Relaxed surfaces of La3InTe6 (Pnnm)

Miller indices refer to the conventional cell with roughly a = 15.5 Å, b = 18.8 Å, c = 4.5 Å. A slab's termination, or an adsorbate's site, needn't be the most stable one. Unless it was free, the lattice is the bulk crystal's, which may come from another functional.

A (110) slab (4 In, 12 La and 24 Te atoms), relaxed in r2SCAN with the first 16 atoms held:
40
Lattice="4.4904 0 0 0 24.7573 0 0 0 27.9223" pbc="T T F"
Te 2.245 12.694 11.842
La 2.245 23.137 12.15
Te 2.245 19.633 12.283
Te 0 16.131 12.408
Te 2.245 4.2 12.957
La 0 10.853 13.399
Te 0 7.46 13.496
In 0 2.454 13.924
In 2.245 14.833 13.924
La 0 18.813 14.448
Te 0 22.206 14.351
Te 2.245 0.708 14.89
Te 0 13.536 15.439
Te 2.245 10.034 15.564
La 2.245 6.529 15.697
Te 2.245 16.972 16.005
Te 2.245 0.377 7.729
Te 2.245 19.747 7.73
In 2.245 22.496 8.32
Te 2.245 16.099 8.935
Te 0 5.025 9.582
La 2.245 2.7 9.922
La 0 18.621 9.867
La 0 14.163 10.029
Te 0 21.919 10.162
Te 0 9.494 10.421
La 2.245 7.15 11.068
Te 0 0.831 11.451
Te 0 4.068 16.673
La 2.245 22.541 16.956
Te 0 20.204 17.228
La 2.245 1.99 17.647
La 0 10.993 17.663
Te 0 7.767 17.783
La 0 15.568 18.19
Te 0 24.592 18.41
Te 2.245 13.084 18.8
In 0 19.505 19.946
Te 2.245 17.138 19.989
Te 2.245 21.244 20.474

A (010) slab (8 In, 24 La and 48 Te atoms), relaxed in r2SCAN with the first 48 atoms held:
80
Lattice="8.9809 0 0 0 15.6467 0 0 0 34.8261" pbc="T T F"
La 0 7.205 12.112
La 4.49 7.205 12.112
Te 0 1.762 12.576
Te 4.49 1.762 12.576
Te 2.245 9.585 12.657
Te 6.736 9.585 12.657
La 2.245 15.028 13.121
La 6.736 15.028 13.121
Te 2.245 4.991 13.264
Te 6.736 4.991 13.264
La 0 10.745 14.661
La 4.49 10.745 14.661
Te 0 13.918 15.228
Te 4.49 13.918 15.228
La 0 3.874 15.376
La 4.49 3.874 15.376
Te 0 7.469 15.449
Te 4.49 7.469 15.449
Te 2.245 1.476 15.787
Te 6.736 1.476 15.787
Te 2.245 10.788 17.071
Te 6.736 10.788 17.071
In 0 0 17.413
In 4.49 0 17.413
In 2.245 7.823 17.413
In 6.736 7.823 17.413
Te 2.245 4.858 17.755
Te 6.736 4.858 17.755
Te 2.245 14.171 19.039
Te 6.736 14.171 19.039
Te 0 8.178 19.377
Te 4.49 8.178 19.377
La 0 11.773 19.45
La 4.49 11.773 19.45
Te 0 1.729 19.598
Te 4.49 1.729 19.598
La 0 4.902 20.166
La 4.49 4.902 20.166
Te 2.245 10.656 21.562
Te 6.736 10.656 21.562
La 2.245 0.618 21.705
La 6.736 0.618 21.705
Te 2.245 6.061 22.169
Te 6.736 6.061 22.169
Te 0 13.885 22.25
Te 4.49 13.885 22.25
La 0 8.442 22.714
La 4.49 8.442 22.714
Te 0.091 10.459 8.221
Te 8.952 2.911 8.282
Te 4.402 10.374 8.298
Te 4.484 3.195 8.392
In 2.207 8.777 8.658
In 8.857 0.426 9.419
Te 6.471 14.824 9.678
Te 2.48 15.229 9.713
Te 2.232 6.388 9.842
Te 6.75 6.626 9.923
La 2.253 12.093 10.007
La 6.748 11.615 10.122
La 2.353 2.965 10.466
La 6.652 3.374 10.45
Te 4.507 12.782 12.082
Te 8.971 12.797 12.065
Te 0.017 2.864 22.744
Te 4.481 2.85 22.762
La 2.162 12.273 24.376
La 6.843 12.681 24.361
La 2.258 4.031 24.704
La 6.744 3.554 24.819
Te 2.259 9.021 24.903
Te 6.722 9.259 24.984
Te 6.971 0.417 25.113
Te 1.98 0.823 25.148
In 4.366 15.221 25.407
In 6.697 6.87 26.169
Te 8.975 12.452 26.434
Te 8.892 5.272 26.528
Te 4.462 12.736 26.544
Te 4.581 5.188 26.605

A (110) slab (4 In, 12 La and 24 Te atoms), relaxed in r2SCAN with the first 13 atoms held:
40
Lattice="4.4904 0 0 0 24.7573 0 0 0 26.6363" pbc="T T F"
Te 2.245 4.2 11.671
La 0 10.853 12.113
Te 0 7.46 12.21
In 0 2.454 12.637
In 2.245 14.833 12.637
Te 0 22.206 13.065
La 0 18.813 13.162
Te 2.245 0.708 13.604
Te 0 13.536 14.153
Te 2.245 10.034 14.278
La 2.245 6.529 14.411
Te 2.245 16.972 14.719
Te 0 4.063 15.151
Te 2.245 16.478 7.628
Te 0 5.089 8.234
Te 0 21.81 8.56
La 0 14.416 8.772
La 2.245 2.914 8.933
La 0 18.714 8.859
Te 0 9.459 9.118
La 2.245 7.203 9.788
Te 0 0.768 9.852
Te 2.245 12.736 10.343
La 2.245 22.934 10.702
Te 2.245 19.561 10.958
Te 0 16.278 11.156
La 2.245 22.645 15.69
Te 0 20.247 15.92
Te 0 7.751 16.392
La 2.245 2.255 16.668
La 0 11.092 16.73
La 0 15.785 16.961
Te 0 24.708 17.071
Te 2.245 13.428 17.441
In 2.245 7.216 18.264
In 0 19.691 18.668
Te 2.245 17.365 18.758
Te 2.245 4.564 18.864
Te 2.245 9.928 18.868
Te 2.245 21.469 19.114

A (100) slab (4 In, 12 La and 24 Te atoms), relaxed in r2SCAN with the first 20 atoms held:
40
Lattice="4.4904 0 0 0 19.1861 0 0 0 31.2537" pbc="T T F"
Te 0 13.742 12.381
La 2.245 6.841 12.471
Te 0 9.251 12.514
La 0 2.037 13.423
La 2.245 11.63 13.498
Te 2.245 18.844 14.407
Te 2.245 4.149 14.54
La 0 16.434 14.451
Te 2.245 7.408 15.643
Te 2.245 14.43 15.61
Te 0 11.219 15.897
La 0 5.301 16.754
Te 0 1.964 17.018
In 2.245 0 17.372
In 2.245 9.593 17.372
Te 0 17.222 17.727
La 0 13.885 17.991
Te 0 7.967 18.848
Te 2.245 4.756 19.134
Te 2.245 11.778 19.101
Te 0 1.915 7.635
Te 2.245 16.946 7.636
In 0 18.453 8.605
La 2.245 3.553 9.248
Te 2.245 7.709 9.166
In 0 9.585 9.688
Te 2.245 11.658 9.858
La 2.245 14.929 10.311
Te 2.245 1.311 11.242
Te 0 4.849 11.226
Te 0 17.111 11.15
Te 2.245 15.072 20.057
La 0 2.931 20.441
Te 2.245 0.369 20.82
La 0 17.002 21.122
La 2.245 7.527 21.304
La 2.245 12.428 22.252
Te 0 5.427 22.379
Te 0 10.006 22.419
Te 0 14.576 23.232

A (210) slab (8 In, 24 La and 48 Te atoms), relaxed in r2SCAN with the first 35 atoms held:
80
Lattice="4.4904 0 0 0 41.4396 0 0 0 29.9267" pbc="T T F"
Te 2.245 31.697 12.082
La 2.245 39.91 12.124
In 0 5.908 12.246
In 2.245 26.628 12.246
Te 0 0.764 12.441
La 2.245 13.345 12.369
Te 2.245 21.558 12.41
Te 2.245 7.971 12.999
La 2.245 35.087 12.98
Te 0 37.662 12.994
Te 0 24.943 13.316
Te 0 18.693 13.888
La 0 30.28 13.912
La 2.245 2.167 14.439
Te 0 4.538 14.672
La 0 21.952 14.82
Te 0 33.553 14.812
Te 2.245 28.064 14.862
La 0 9.257 15.064
Te 2.245 15.069 15.092
Te 2.245 11.635 15.301
Te 2.245 40.417 15.455
In 2.245 17.745 15.868
In 0 38.464 15.868
Te 2.245 36.512 16.281
Te 2.245 23.855 16.436
Te 2.245 20.42 16.644
La 0 26.233 16.672
Te 0 1.937 16.924
Te 2.245 7.425 16.874
La 0 13.537 16.916
Te 0 30.952 17.064
La 2.245 33.322 17.297
La 0 5.21 17.824
Te 0 16.796 17.849
Te 2.245 33.071 7.732
Te 2.245 29.245 7.862
Te 2.245 16.583 8.234
La 0 27.111 8.443
In 0 14.873 8.944
Te 2.245 0.26 9.113
Te 2.245 12.665 9.114
In 2.245 35.504 9.122
Te 2.245 24.867 9.21
Te 2.245 38.209 9.278
La 0 31.427 9.446
Te 0 19.801 9.497
Te 0 7.267 9.656
La 0 2.271 9.754
La 2.245 9.55 10.202
La 0 22.695 10.538
Te 0 34.446 10.752
Te 0 28.374 11.213
La 2.245 18.276 11.272
Te 2.245 3.958 11.405
Te 0 15.615 11.715
Te 0 10.986 12.087
Te 0 10.459 18.421
Te 2.245 27.718 18.397
Te 0 39.399 18.934
La 2.245 0.518 18.976
Te 2.245 13.857 19.233
Te 0 34.94 19.33
La 2.245 37.111 19.284
La 2.245 21.81 19.46
Te 2.245 3.739 19.596
In 2.245 9.073 19.717
In 0 30.265 19.956
Te 0 24.154 20.189
La 2.245 17.034 20.297
Te 2.245 31.927 20.397
Te 0 19.824 20.494
Te 0 6.972 20.673
La 2.245 26.337 21.055
La 0 12.625 21.178
Te 0 0.949 21.355
La 0 4.032 21.683
Te 0 15.674 22.137
Te 0 28.325 22.067
Te 2.245 10.539 22.187
